Relaxed point defects in KNaTa2O6 (R3m)

Each is one defect in a periodic cell, named by the atoms that it adds and removes. Nearby atoms may have rearranged, and its site needn't be the most stable one. Unless it was free, the lattice is the bulk crystal's, which may come from another functional.

Na in place of one Ta atom (K6Na7O36Ta11, charge -4), loosely relaxed in r2SCAN:
60
Lattice="5.612 -6.4802 -4.5862 -2.806 8.1002 -4.5862 5.612 6.4802 4.5862" pbc="T T T"
O 4.315 2.302 -7.09
Na 2.858 4.626 -6.91
O 0.008 4.798 -6.765
O 5.569 4.774 -6.791
Na 2.786 1.66 -5.693
Ta 0.009 6.465 -5.71
O 2.818 3.689 -4.873
O 5.642 -1.485 -4.828
K 2.806 -1.518 -4.585
K 0.093 3.191 -4.633
K 5.531 3.188 -4.637
O 7.029 5.713 -4.603
K 2.807 8.1 -4.58
O 4.25 -3.893 -4.46
O -1.342 5.739 -4.472
K 8.398 8.062 -4.506
O 4.309 0.857 -4.409
O 7.11 0.89 -4.422
O 1.341 5.872 -4.417
O 4.329 5.86 -4.343
O 1.423 0.9 -4.197
Ta 2.819 4.851 -3.462
Ta 5.593 0.001 -3.442
Ta 8.405 4.85 -3.424
Ta -0.02 9.675 -3.449
Ta 5.633 9.705 -3.442
Na 2.883 1.642 -2.413
O 1.416 3.879 -2.393
O 4.137 3.866 -2.352
O 7.004 3.856 -2.44
O 6.818 8.745 -2.445
O 1.372 8.772 -2.364
O 4.152 8.855 -2.414
O 4.234 -0.977 -2.348
O 6.948 -1.045 -2.312
Na 8.453 1.644 -2.262
O 8.341 6.258 -2.26
O 2.791 6.429 -2.157
Na 5.861 6.6 -2.163
Na 2.784 11.339 -2.222
O 5.645 1.507 -2.131
Na -0.353 6.63 -2.1
Ta 8.402 -1.623 -1.155
Ta 0.004 3.234 -1.159
Ta 5.619 3.238 -1.137
Ta 2.816 8.092 -1.148
O 2.823 0.206 -0.336
O 8.396 0.206 -0.3
O 5.62 5.033 -0.257
O 2.817 9.834 -0.262
O 1.405 2.544 0.025
O 7.007 2.611 0.044
K 2.811 4.858 -0.003
O 4.234 7.391 0.039
O 4.298 2.561 0.111
Ta 5.648 6.485 1.159
O 4.163 5.532 2.218
O 4.172 10.34 2.209
O 6.891 5.427 2.299
O 5.467 7.98 2.487

Ta in place of one O atom (K6Na6O35Ta13, charge +1), loosely relaxed in r2SCAN:
60
Lattice="5.612 -6.4802 -4.5862 -2.806 8.1002 -4.5862 5.612 6.4802 4.5862" pbc="T T T"
K 2.822 1.638 -9.154
O 1.501 2.553 -6.89
Na 2.673 4.839 -6.858
O 5.551 4.851 -6.859
O 4.285 2.358 -6.776
Ta 2.787 1.639 -5.675
Ta 0.025 6.512 -5.704
Ta 5.457 6.502 -5.606
O 6.862 0.856 -4.712
K 2.856 -1.594 -4.641
O 5.575 -1.624 -4.597
O 2.762 3.25 -4.553
O 4.08 5.725 -4.558
O 4.077 0.755 -4.484
K 5.439 3.139 -4.45
O 1.229 5.597 -4.472
K 2.785 8.133 -4.515
O 5.73 8.074 -4.549
O -0.013 8.016 -4.44
Ta 5.624 -0.023 -3.412
Ta 2.718 4.839 -3.377
Ta -0.072 9.721 -3.421
Ta 5.654 9.694 -3.388
Ta 8.354 4.894 -3.317
O 7.155 -0.728 -2.422
O 1.613 -0.627 -2.389
O -1.331 4.069 -2.396
O 8.312 6.544 -2.358
O 2.875 -3.225 -2.33
O 5.6 1.61 -2.29
O 6.992 4.044 -2.269
O 4.198 4.113 -2.275
O 2.655 6.516 -2.274
O 4.337 -0.916 -2.175
Na 2.778 1.631 -2.238
Na 8.34 1.733 -2.174
O 1.431 3.952 -2.223
O 4.313 8.758 -2.226
O 1.532 9.274 -2.205
Na 0.076 6.485 -2.099
Na 5.524 6.43 -2.03
Ta 1.889 11.329 -1.289
Ta -0.047 3.231 -1.129
Ta 5.544 3.207 -1.134
Ta 2.793 8.082 -1.101
O 3.857 12.07 -0.442
O 4.091 2.398 -0.097
O 9.73 2.442 -0.063
O 5.614 4.892 -0.074
O 6.866 7.321 -0.09
O 6.97 2.382 0.01
K 2.794 4.823 0.034
O 2.726 9.741 0.005
K 5.547 9.722 0.004
O 1.317 2.381 0.077
O 4.045 7.234 0.166
Ta 5.621 6.501 1.175
Na 6.517 3.807 1.601
O 5.523 8.039 2.349
O 4.64 5.123 2.412

Ta in place of one O atom (K6Na6O35Ta13, charge +3), loosely relaxed in r2SCAN:
60
Lattice="5.612 -6.4802 -4.5862 -2.806 8.1002 -4.5862 5.612 6.4802 4.5862" pbc="T T T"
O 2.948 -0.05 -6.879
O 1.435 2.411 -6.918
O 4.215 2.421 -6.876
Na 2.758 4.742 -6.921
O 0.195 4.849 -6.859
Ta 2.84 1.532 -5.758
Ta 5.587 6.454 -5.732
K 5.623 3.062 -4.706
O 5.527 -1.652 -4.648
O 1.443 0.822 -4.564
O 4.229 0.797 -4.595
O 2.811 3.208 -4.562
K -0.01 3.31 -4.552
O 4.194 5.611 -4.608
K 2.824 8.045 -4.588
K 8.37 8.044 -4.572
O 1.362 5.831 -4.487
O 6.733 5.69 -4.235
Ta 5.587 -0.124 -3.475
Ta 2.646 4.742 -3.513
Ta 8.452 4.803 -3.438
Ta -0.027 9.674 -3.436
Ta 5.188 5.242 -2.646
Na 2.726 1.389 -2.35
O 1.386 8.668 -2.416
O 6.991 -0.936 -2.338
O 4.173 -0.767 -2.317
O 0.142 1.534 -2.263
O 5.688 1.578 -2.337
O 6.985 4.039 -2.333
O 4.187 9.009 -2.299
Na 8.498 1.557 -2.248
O 1.458 4.042 -2.211
O 3.459 6.352 -2.196
Na -0.095 6.506 -2.198
O 0.163 11.259 -2.239
Na 2.861 11.251 -2.196
Na 5.576 7.514 -1.565
Ta 2.77 -1.624 -1.182
Ta 5.609 3.013 -1.139
Ta -0.002 3.156 -1.106
Ta 2.763 8.081 -1.125
O 5.411 5.179 -0.601
O 2.688 0.061 -0.145
O 8.366 0.077 -0.134
O 4.133 2.44 -0.092
O 9.792 2.392 -0.087
K 8.395 4.844 -0.052
O 1.395 7.166 -0.117
O 2.68 9.758 -0.138
O 4.092 12.12 -0.128
K 2.785 4.818 0.037
O 1.334 2.465 0.115
O 7.02 2.614 0.109
O 4.152 7.468 0.187
Ta 8.408 1.64 1.136
Ta 5.584 6.473 1.17
O 6.973 5.495 2.132
O 4.192 10.409 2.199
O 4.261 5.547 2.272

Ta in place of one O atom (K6Na6O35Ta13, charge +5), loosely relaxed in r2SCAN:
60
Lattice="5.612 -6.4802 -4.5862 -2.806 8.1002 -4.5862 5.612 6.4802 4.5862" pbc="T T T"
O 1.426 2.411 -6.896
O 4.21 2.395 -6.884
O 0.117 4.834 -6.855
Na 2.78 4.772 -6.929
O 2.888 -0.056 -6.834
Ta 2.858 1.561 -5.716
K 5.613 3.054 -4.723
O 5.529 -1.621 -4.646
O 4.224 0.802 -4.569
O 2.804 3.23 -4.57
K 2.834 8.015 -4.586
K 8.376 8.049 -4.561
O 1.436 0.82 -4.519
K -0.038 3.324 -4.536
O 4.296 5.511 -4.522
O 1.35 5.777 -4.505
O 6.773 5.732 -4.277
Ta 5.609 -0.073 -3.457
Ta 2.582 4.787 -3.527
Ta -0.029 9.625 -3.459
Ta 8.495 4.866 -3.428
Ta 5.648 9.662 -3.446
Ta 5.332 5.367 -2.778
O 6.838 4.037 -2.461
O 1.383 8.659 -2.415
O 6.967 -0.992 -2.308
O 4.172 -0.782 -2.317
Na 2.771 1.451 -2.282
O 5.711 1.578 -2.309
O 3.516 6.179 -2.288
O 4.174 8.956 -2.301
O 0.161 11.247 -2.255
O 0.096 1.547 -2.231
Na 8.502 1.608 -2.228
O 1.429 4.052 -2.237
Na -0.089 6.547 -2.173
Na 2.905 11.251 -2.195
Na 5.582 7.558 -1.489
Ta 2.748 -1.62 -1.272
Ta 8.439 -1.666 -1.248
Ta 5.642 3.016 -1.07
Ta 2.759 8.157 -1.095
Ta -0.012 3.21 -1.044
O 5.417 5.073 -0.759
O 2.699 0.042 -0.143
O 8.366 0.067 -0.119
O 4.125 2.445 -0.117
O 1.405 7.166 -0.099
O 2.67 9.762 -0.134
O 4.104 12.118 -0.086
O 9.78 2.422 -0.044
K 2.809 4.831 -0.004
K 8.381 4.842 -0.042
O 1.33 2.465 0.109
O 6.981 2.568 0.114
O 4.145 7.421 0.163
Ta 5.593 6.571 1.207
O 6.941 5.489 2.144
O 4.126 10.389 2.233
O 4.257 5.548 2.258

Ta in place of one O atom (K6Na6O35Ta13, charge +7), loosely relaxed in r2SCAN:
60
Lattice="5.612 -6.4802 -4.5862 -2.806 8.1002 -4.5862 5.612 6.4802 4.5862" pbc="T T T"
O 4.188 2.296 -6.948
Na 2.816 4.766 -6.944
O 1.454 2.624 -6.741
Ta 2.854 1.592 -5.691
O 4.231 0.627 -4.769
K 5.635 2.993 -4.798
O 1.467 5.705 -4.677
O 6.967 5.574 -4.639
K 8.358 8.042 -4.555
K -0.034 3.376 -4.458
O -1.4 5.713 -4.496
K 2.844 8.056 -4.548
O 5.581 -1.732 -4.434
O 1.428 0.817 -4.449
O 2.896 3.113 -4.402
O 4.475 5.226 -4.442
O 5.62 7.566 -3.918
Ta 2.607 4.833 -3.54
Ta -0.012 9.603 -3.508
Ta 5.603 -0.038 -3.448
Ta 8.506 4.857 -3.443
Ta 5.669 9.721 -3.34
Ta 5.634 5.75 -2.981
O 6.688 4.041 -2.71
O 4.107 -0.765 -2.352
O 5.411 1.686 -2.418
O 3.553 6.177 -2.409
O 1.381 8.706 -2.385
Na 2.808 1.507 -2.295
Na 8.533 1.654 -2.315
O 7.791 6.418 -2.317
O 4.127 9.025 -2.257
O 0.036 1.621 -2.249
O 9.711 4.046 -2.221
O 1.389 4.171 -2.243
Na -0.015 6.558 -2.158
O 6.961 -0.776 -2.144
Na 2.852 11.243 -2.121
Na 5.609 7.688 -1.394
Ta 8.442 -1.733 -1.341
Ta 2.741 -1.569 -1.278
Ta 5.696 3.056 -1.119
Ta 2.78 8.163 -1.085
Ta -0.009 3.233 -1.003
O 5.423 5.051 -0.98
O 2.761 0.04 -0.163
O 7.111 2.358 -0.157
O 9.781 2.278 -0.057
O 1.398 7.152 -0.075
O 1.394 2.402 -0.003
O 4.241 2.504 -0.023
K 8.341 4.843 -0.029
K 2.846 4.861 -0.045
O 2.772 9.713 -0.029
O 4.154 7.359 0.122
Ta 5.602 6.629 1.247
O 2.766 3.191 2.225
O 6.857 5.456 2.207
O 8.376 3.218 2.27
O 4.157 5.663 2.289

Ta in place of one O atom (K6Na6O35Ta13, charge +2, atomic moments summing to 0.8 μB), loosely relaxed in r2SCAN:
60
Lattice="5.612 -6.4802 -4.5862 -2.806 8.1002 -4.5862 5.612 6.4802 4.5862" pbc="T T T"
O 2.949 -0.047 -6.884
O 4.218 2.413 -6.88
Na 2.763 4.729 -6.902
O 0.215 4.853 -6.855
Ta 2.822 1.543 -5.759
Ta -0.014 6.467 -5.741
Ta 5.578 6.462 -5.729
O 5.527 -1.653 -4.652
K 5.631 3.051 -4.723
O 1.446 0.84 -4.558
O 4.22 0.8 -4.592
O 2.812 3.228 -4.597
O 4.183 5.627 -4.618
K 8.367 8.042 -4.579
K 2.82 8.06 -4.591
K 0.003 3.301 -4.548
O 1.361 5.84 -4.467
O 6.766 5.681 -4.279
Ta 5.58 -0.112 -3.475
Ta 2.68 4.737 -3.48
Ta 8.447 4.794 -3.442
Ta -0.033 9.681 -3.437
Ta 5.222 5.228 -2.691
O 6.995 -0.938 -2.35
O 1.392 8.686 -2.421
O 4.175 -0.761 -2.31
Na 2.695 1.379 -2.34
O 0.145 1.536 -2.265
O 5.718 1.572 -2.339
Na 8.49 1.561 -2.257
O 7.008 4.038 -2.312
O 7.04 8.883 -2.337
O 4.19 9.023 -2.289
O 1.474 4.014 -2.205
O 3.4 6.398 -2.217
Na -0.103 6.506 -2.199
O 0.163 11.262 -2.248
Na 2.861 11.25 -2.187
Na 5.558 7.5 -1.567
Ta 5.576 3.049 -1.156
Ta -0.005 3.145 -1.118
Ta 2.764 8.056 -1.137
O 5.47 5.155 -0.491
O 2.682 0.062 -0.139
O 8.361 0.074 -0.132
O 4.106 2.433 -0.12
O 9.781 2.391 -0.095
O 1.385 7.162 -0.129
O 2.689 9.756 -0.132
O 4.106 12.116 -0.124
K 2.79 4.822 0.027
K 8.394 4.847 -0.046
O 1.318 2.464 0.131
O 7.007 2.617 0.124
O 4.141 7.458 0.194
Ta 8.384 1.661 1.128
Ta 5.586 6.428 1.155
O 6.977 5.498 2.146
O 4.206 10.416 2.197
O 4.257 5.548 2.277

Ta in place of one O atom (K6Na6O35Ta13, charge +4, atomic moments summing to 0.8 μB), loosely relaxed in r2SCAN:
60
Lattice="5.612 -6.4802 -4.5862 -2.806 8.1002 -4.5862 5.612 6.4802 4.5862" pbc="T T T"
O 2.932 -0.05 -6.859
O 1.434 2.408 -6.915
O 4.218 2.411 -6.878
Na 2.763 4.743 -6.933
O 0.173 4.844 -6.862
Ta 2.852 1.539 -5.738
K 5.621 3.063 -4.707
O 5.53 -1.64 -4.649
O 4.229 0.808 -4.573
O 2.802 3.236 -4.58
O 4.241 5.584 -4.555
K 2.828 8.027 -4.588
K 8.374 8.047 -4.569
O 1.448 0.828 -4.54
K -0.025 3.314 -4.547
O 1.346 5.802 -4.485
O 6.741 5.708 -4.241
Ta 5.591 -0.112 -3.467
Ta 2.61 4.771 -3.526
Ta 8.468 4.826 -3.44
Ta -0.03 9.658 -3.442
Ta 5.628 9.703 -3.44
Ta 5.248 5.312 -2.688
O 6.923 4.041 -2.377
O 1.39 8.67 -2.418
O 6.984 -0.967 -2.324
O 4.175 -0.775 -2.315
Na 2.729 1.43 -2.32
O 0.122 1.535 -2.253
O 5.715 1.571 -2.312
Na 8.496 1.562 -2.257
O 4.187 8.988 -2.302
O 1.452 4.039 -2.227
O 3.471 6.294 -2.222
Na -0.089 6.515 -2.196
Na 2.86 11.233 -2.206
O 0.169 11.252 -2.244
Na 5.582 7.536 -1.536
Ta 2.749 -1.617 -1.225
Ta 8.414 -1.648 -1.187
Ta 5.634 3.007 -1.105
Ta -0.009 3.171 -1.087
Ta 2.759 8.102 -1.116
O 5.421 5.151 -0.649
O 2.697 0.048 -0.142
O 8.37 0.078 -0.136
O 4.129 2.445 -0.112
O 9.782 2.408 -0.076
K 8.389 4.839 -0.052
O 1.401 7.166 -0.112
O 2.675 9.752 -0.132
O 4.087 12.116 -0.122
K 2.793 4.817 0.019
O 1.329 2.462 0.113
O 6.991 2.591 0.12
O 4.148 7.45 0.183
Ta 5.586 6.508 1.175
O 6.964 5.495 2.133
O 4.169 10.412 2.211
O 4.266 5.543 2.269

Ta in place of one O atom (K6Na6O35Ta13, charge +6, atomic moments summing to 0.7 μB), loosely relaxed in r2SCAN:
60
Lattice="5.612 -6.4802 -4.5862 -2.806 8.1002 -4.5862 5.612 6.4802 4.5862" pbc="T T T"
O 4.192 2.326 -6.935
Na 2.789 4.776 -6.894
O 1.449 2.588 -6.766
Ta 2.849 1.586 -5.694
O 4.248 0.635 -4.77
K 5.623 3.018 -4.789
O 1.475 5.683 -4.66
O 6.918 5.571 -4.576
K 8.37 8.033 -4.556
K 2.828 8.055 -4.567
O 1.44 0.829 -4.464
K -0.018 3.352 -4.477
O 4.386 5.338 -4.539
O -1.415 5.685 -4.539
O 5.58 -1.744 -4.433
O 2.895 3.115 -4.401
O 5.566 7.636 -4.033
Ta 5.598 -0.018 -3.453
Ta 2.633 4.825 -3.5
Ta -0.02 9.61 -3.493
Ta 8.511 4.863 -3.442
Ta 5.657 9.671 -3.378
Ta 5.537 5.615 -2.984
O 6.703 4.04 -2.655
O 5.424 1.68 -2.419
O 3.479 6.274 -2.371
O 1.388 8.731 -2.381
O 4.131 -0.769 -2.344
Na 2.806 1.518 -2.281
O 0.05 1.608 -2.265
Na 8.525 1.683 -2.341
O 7.947 6.418 -2.29
O 6.992 -0.737 -2.184
O 9.726 4.034 -2.235
O 1.395 4.156 -2.227
Na -0.025 6.555 -2.164
O 4.139 9.04 -2.245
Na 2.86 11.228 -2.101
Na 5.614 7.607 -1.453
Ta 8.434 -1.683 -1.321
Ta 2.765 -1.6 -1.279
Ta 5.66 3.087 -1.103
Ta 2.786 8.138 -1.104
Ta -0.013 3.221 -1.007
O 5.475 5.07 -0.827
O 7.082 2.368 -0.151
O 2.77 0.013 -0.13
O 9.769 2.265 -0.083
O 1.394 7.149 -0.104
O 1.389 2.388 -0.006
O 4.204 2.499 -0.041
K 8.355 4.833 -0.028
K 2.836 4.861 -0.024
O 2.757 9.703 -0.021
O 4.162 7.37 0.125
Ta 5.615 6.603 1.223
O 2.782 3.208 2.241
O 6.895 5.476 2.206
O 8.406 3.211 2.259
O 4.195 5.654 2.297

Ta in place of one K atom (K5Na6O36Ta13, charge +4), loosely relaxed in r2SCAN:
60
Lattice="5.612 -6.4802 -4.5862 -2.806 8.1002 -4.5862 5.612 6.4802 4.5862" pbc="T T T"
O 4.149 2.356 -7.105
O 2.951 -0.097 -6.823
O 0.181 4.788 -6.847
Na 2.801 5.039 -6.644
Ta 2.799 1.578 -5.647
O 5.507 -1.542 -4.767
O 2.724 3.339 -4.837
O 4.358 -4.207 -4.59
O 4.207 0.918 -4.575
K 5.613 3.24 -4.602
K 0 3.261 -4.616
O 4.191 5.663 -4.628
O 1.337 5.813 -4.48
O 6.986 5.809 -4.504
Ta 5.872 -5.602 -4.27
Ta 2.824 4.902 -3.467
Ta 8.38 4.928 -3.483
Ta 5.63 0.01 -3.391
Ta 0.213 9.757 -3.362
O 7.301 8.674 -2.811
O 6.937 -0.994 -2.383
O 1.435 3.866 -2.35
O 4.188 3.924 -2.393
O 1.409 8.702 -2.403
O 4.143 -0.709 -2.261
O 5.761 1.578 -2.273
Na 8.383 1.65 -2.255
O 7.005 4.03 -2.328
Na 5.591 6.467 -2.275
O 4.387 8.764 -2.274
Na 2.844 1.636 -2.196
O 2.921 6.399 -2.235
Na -0.022 6.627 -2.221
O 0.167 11.252 -2.246
Na 2.821 11.455 -2.078
O 0.196 1.269 -1.756
Ta -0.053 3.404 -1.274
Ta 2.764 -1.638 -1.169
Ta 5.61 3.274 -1.232
Ta 8.422 -1.559 -1.13
Ta 2.863 8.052 -1.029
O 2.197 0.144 -0.175
O 8.334 0.111 -0.22
O 2.731 9.792 -0.196
O 4.133 2.326 -0.148
O 5.525 4.921 -0.121
O 4.181 12.106 -0.052
K 5.645 -0.007 -0.006
K 2.783 4.814 -0.01
K 8.413 4.841 -0.017
O 1.409 7.266 -0.011
O 6.964 7.352 -0.01
O 7 2.504 0.082
O 4.194 7.412 0.211
O 1.194 2.532 0.32
Ta 8.325 1.632 1.128
Ta 5.612 6.364 1.194
O 6.975 5.381 2.139
O 4.192 5.576 2.239
O 4.144 10.281 2.172

Ta in place of one K atom (K5Na6O36Ta13, charge +3, atomic moments summing to 0.7 μB), loosely relaxed in r2SCAN:
60
Lattice="5.612 -6.4802 -4.5862 -2.806 8.1002 -4.5862 5.612 6.4802 4.5862" pbc="T T T"
O 4.114 2.409 -7.08
O 2.987 -0.076 -6.852
O 0.191 4.792 -6.851
Na 2.84 5.003 -6.709
Ta 2.795 1.578 -5.652
O 2.719 3.333 -4.816
O 5.515 -1.578 -4.714
O 4.358 -4.233 -4.588
O 4.205 0.904 -4.581
K 5.608 3.236 -4.605
O 4.186 5.661 -4.643
O 1.337 5.818 -4.484
O 6.978 5.777 -4.498
Ta 5.8 -5.679 -4.225
Ta 2.824 4.898 -3.476
Ta 8.401 4.907 -3.474
Ta 5.627 -0.003 -3.384
Ta 0.164 9.77 -3.391
O 7.208 8.637 -2.734
O 6.949 -0.973 -2.371
O 1.431 3.923 -2.361
O 4.189 3.938 -2.394
O 1.377 8.716 -2.397
O 4.148 -0.707 -2.255
O 5.754 1.59 -2.286
O 7.018 4.041 -2.32
O 2.927 6.414 -2.251
Na 5.592 6.477 -2.253
O 4.334 8.809 -2.278
O 0.148 11.268 -2.259
Na 2.834 1.646 -2.153
Na 8.404 1.654 -2.228
Na -0.019 6.612 -2.199
Na 2.811 11.48 -2.071
O 0.179 1.338 -1.881
Ta 5.616 3.285 -1.215
Ta -0.009 3.358 -1.249
Ta 2.753 -1.608 -1.14
Ta 8.438 -1.564 -1.115
Ta 2.836 8.05 -1.049
O 8.332 0.099 -0.201
O 2.719 9.775 -0.165
O 2.257 0.104 -0.136
O 4.168 2.334 -0.132
O 5.529 4.917 -0.12
O 4.178 12.063 -0.087
K 5.644 0 -0.002
K 2.791 4.824 -0.01
K 8.428 4.842 -0.016
O 1.391 7.252 -0.03
O 6.96 7.339 -0.031
K 5.608 9.733 -0.023
O 7.018 2.506 0.063
O 1.292 2.484 0.163
O 4.184 7.394 0.175
Ta 8.331 1.644 1.152
Ta 5.612 6.4 1.223
O 6.99 5.402 2.126
O 4.193 5.579 2.237
O 4.165 10.309 2.194

Ta in place of one Na atom (K6Na5O36Ta13, charge +4), loosely relaxed in r2SCAN:
60
Lattice="5.612 -6.4802 -4.5862 -2.806 8.1002 -4.5862 5.612 6.4802 4.5862" pbc="T T T"
O 4.096 2.543 -7.034
Na 2.848 4.782 -6.693
Ta 2.854 1.635 -5.721
Ta 5.513 6.484 -5.71
Ta 0.057 6.303 -5.648
O 4.433 0.846 -4.853
O 2.852 3.323 -4.672
O 7.091 5.675 -4.748
O 1.559 5.755 -4.715
K 2.81 -1.607 -4.599
K 0.017 3.221 -4.566
K 5.619 3.26 -4.587
O 4.382 -4.144 -4.527
O 5.606 -1.682 -4.519
O -1.274 5.656 -4.504
O 4.305 5.651 -4.52
K 8.317 8.03 -4.508
O 1.792 0.893 -4.106
Ta 5.634 0.08 -3.475
Ta 2.842 4.803 -3.355
Ta 8.316 4.863 -3.445
Ta 5.633 9.678 -3.444
Ta 0.025 9.754 -3.388
O 2.894 -3.163 -2.37
O 3.827 -0.262 -2.431
O 6.943 4.13 -2.359
O 1.29 4.216 -2.371
Na 5.566 6.466 -2.356
O 4.115 9.067 -2.362
O 0.241 1.57 -2.302
O 5.729 1.654 -2.325
O 9.74 3.913 -2.274
O 2.899 6.509 -2.316
O 8.367 6.475 -2.277
O 1.271 8.78 -2.318
O 6.847 -0.886 -2.24
Na 8.283 1.684 -2.214
O 4.141 3.947 -2.229
Na 0.012 6.475 -2.169
O 6.894 8.784 -2.19
Na 2.803 11.263 -2.184
O 1.286 -0.717 -2.12
Ta 2.196 0.979 -2.017
Ta -0.087 3.318 -1.151
Ta 2.803 8.125 -1.196
Ta 5.638 3.177 -1.113
O 1.752 2.301 -0.54
O 2.756 0.115 -0.244
O 4.361 7.37 -0.164
O 7.169 2.462 -0.115
O 2.795 9.743 -0.06
K 5.613 0.013 -0.002
O 8.41 0.001 -0.023
K 2.765 4.838 -0.031
O 5.71 4.907 -0.024
O 1.509 7.251 0.048
O 4.373 2.427 0.135
Ta 5.423 6.425 1.055
O 2.726 3.264 2.195
O 4.081 5.795 2.181

Ta in place of one Na atom (K6Na5O36Ta13, charge +3, atomic moments summing to 0.8 μB), loosely relaxed in r2SCAN:
60
Lattice="5.612 -6.4802 -4.5862 -2.806 8.1002 -4.5862 5.612 6.4802 4.5862" pbc="T T T"
O 4.103 2.534 -7.021
Na 2.843 4.779 -6.701
Ta 2.819 1.618 -5.696
Ta 0.05 6.332 -5.687
Ta 5.528 6.49 -5.718
O 4.414 0.827 -4.841
O 2.841 3.329 -4.685
O 7.091 5.677 -4.743
O 1.55 5.756 -4.723
K 0.008 3.229 -4.572
K 5.61 3.251 -4.582
O 4.374 -4.137 -4.524
O 5.611 -1.679 -4.517
O -1.281 5.674 -4.508
O 4.308 5.661 -4.521
K 8.352 8.037 -4.54
O 1.711 0.869 -4.194
Ta 8.331 4.869 -3.452
Ta 5.59 0.064 -3.445
Ta 2.832 4.815 -3.375
Ta 0.013 9.743 -3.372
Ta 5.62 9.677 -3.441
O 2.9 -3.195 -2.356
O 3.886 -0.376 -2.4
O 6.957 4.116 -2.367
O 1.292 4.22 -2.375
O 4.123 9.045 -2.362
O 0.239 1.59 -2.298
O 5.728 1.65 -2.325
O 9.746 3.925 -2.272
O 2.883 6.512 -2.318
Na 5.561 6.464 -2.335
O 8.366 6.475 -2.283
O 1.283 8.798 -2.303
O 6.861 -0.879 -2.243
Na 8.275 1.68 -2.219
O 4.154 3.985 -2.242
Na 0.005 6.481 -2.171
O 6.896 8.776 -2.203
Na 2.798 11.253 -2.198
Ta 2.211 1.067 -1.969
Ta 2.804 8.101 -1.162
Ta 5.622 3.187 -1.123
Ta -0.083 3.316 -1.14
O 1.728 2.367 -0.466
O 2.773 0.128 -0.225
O 7.16 2.464 -0.11
O 5.69 4.91 -0.062
O 4.355 7.361 -0.141
O 2.805 9.75 -0.063
K 5.609 0.012 0.005
O 8.418 0.008 -0.038
K 2.772 4.851 -0.022
K 8.414 4.864 -0.011
O 4.373 2.432 0.127
O 1.501 7.256 0.053
Ta 5.481 6.411 1.07
O 2.734 3.265 2.205
O 4.109 5.778 2.192
O 6.948 5.713 2.373

One Na vacancy (K13Na12O78Ta26, charge -1), relaxed in r2SCAN:
129
Lattice="11.224 -3.2401 4.5862 8.418 1.62 -9.1725 2.806 8.1002 9.1725" pbc="T T T"
O 9.816 2.428 -6.907
Ta 8.426 1.613 -5.706
O 8.416 3.281 -4.658
O 6.988 0.797 -4.643
O 9.854 0.799 -4.646
O 12.633 0.807 -4.603
O 15.441 0.812 -4.605
K 11.221 3.232 -4.581
Ta 11.213 0.005 -3.423
Ta 16.844 -0.012 -3.432
Ta 8.42 4.829 -3.421
O 12.627 -0.825 -2.314
O 15.434 -0.816 -2.312
O 18.237 -0.821 -2.318
O 5.55 1.62 -2.307
O 11.284 1.622 -2.302
O 16.83 1.615 -2.302
O 6.982 4.097 -2.312
O 9.847 4.092 -2.306
O 12.631 4.053 -2.305
Na 14.04 1.612 -2.216
Na 11.241 6.468 -2.214
Ta 14.033 -1.629 -1.143
Ta 5.63 3.22 -1.148
Ta 11.208 3.222 -1.142
Ta 16.846 3.23 -1.137
O 2.808 0.021 -0.042
K 5.62 0.004 -0.007
O 8.417 -0.024 0.025
K 11.219 0.004 -0.006
O 14.029 0.018 -0.039
K 16.841 -0.007 0.004
O 4.2 2.44 -0.011
O 9.849 2.447 0.037
O 12.64 2.442 -0.015
O 15.436 2.432 -0.014
O 18.25 2.441 -0.023
O 6.989 2.451 0.029
K 8.421 4.847 -0.004
O 11.232 4.881 -0.032
K 14.028 4.857 -0.002
O 16.833 4.878 -0.041
O 9.824 7.292 -0.022
O 12.628 7.297 -0.016
Ta 8.417 1.615 1.132
Ta 16.844 6.478 1.146
Ta 2.806 1.616 1.151
Ta 14.033 1.617 1.155
Ta 11.229 6.476 1.152
O 11.218 -1.619 2.283
O 4.203 0.801 2.276
O 7.012 0.812 2.284
O 9.813 0.807 2.289
O 12.619 0.809 2.271
O 15.419 0.806 2.281
O 2.8 3.238 2.288
O 8.413 3.237 2.294
O 14.026 3.243 2.286
O 19.635 3.244 2.276
O 7.009 5.658 2.275
O 9.818 5.668 2.274
O 12.624 5.665 2.28
O 15.433 5.667 2.269
O 18.231 5.661 2.277
O 11.222 8.1 2.274
Na 8.429 -1.621 2.365
Na 14.043 -1.624 2.368
Na 5.629 3.229 2.37
Na 11.235 3.234 2.366
Na 16.848 3.227 2.367
Na 8.434 8.089 2.37
Na 14.046 8.094 2.37
Ta 5.616 -0.007 3.447
Ta 11.22 0.002 3.443
Ta 19.643 4.847 3.441
Ta 8.419 4.852 3.447
Ta 14.036 4.863 3.448
O 8.41 6.494 4.549
O 14.039 6.498 4.549
O 19.64 6.497 4.543
O 9.819 -0.805 4.573
O 12.628 -0.803 4.565
O 5.607 1.637 4.553
K 8.418 1.619 4.581
O 11.227 1.641 4.553
K 14.034 1.616 4.582
O 16.826 1.639 4.551
O 4.215 4.052 4.568
O 7.012 4.052 4.576
O 9.83 4.058 4.569
O 12.626 4.058 4.572
O 15.439 4.055 4.566
O 18.238 4.051 4.574
K 5.617 6.479 4.585
K 11.226 6.486 4.589
K 16.835 6.48 4.586
Ta 5.611 3.229 5.747
Ta 11.229 3.242 5.744
Ta 16.836 3.225 5.736
Ta 8.438 8.103 5.742
O 7.016 2.421 6.863
O 9.819 2.426 6.857
O 12.625 2.421 6.862
O 15.427 2.427 6.863
O 5.609 4.86 6.87
O 11.222 4.853 6.875
O 16.83 4.854 6.867
O 9.789 7.237 6.865
O 12.651 7.246 6.862
O 4.199 7.281 6.862
O 7.007 7.286 6.853
Na 11.237 -0.009 6.956
Na 8.434 4.855 6.953
Na 14.043 4.854 6.955
Ta 14.027 1.61 8.038
Ta 5.618 6.48 8.024
Ta 11.227 6.501 8.025
O 14.032 3.258 9.137
O 18.237 5.667 9.149
O 12.622 0.82 9.158
K 11.226 3.238 9.17
O 7.02 5.678 9.152
O 9.821 5.663 9.156
O 12.63 5.665 9.151
O 15.428 5.676 9.159
K 2.809 8.098 9.174
Ta 14.026 4.859 10.321
O 12.623 4.048 11.447
O 8.415 6.48 11.45
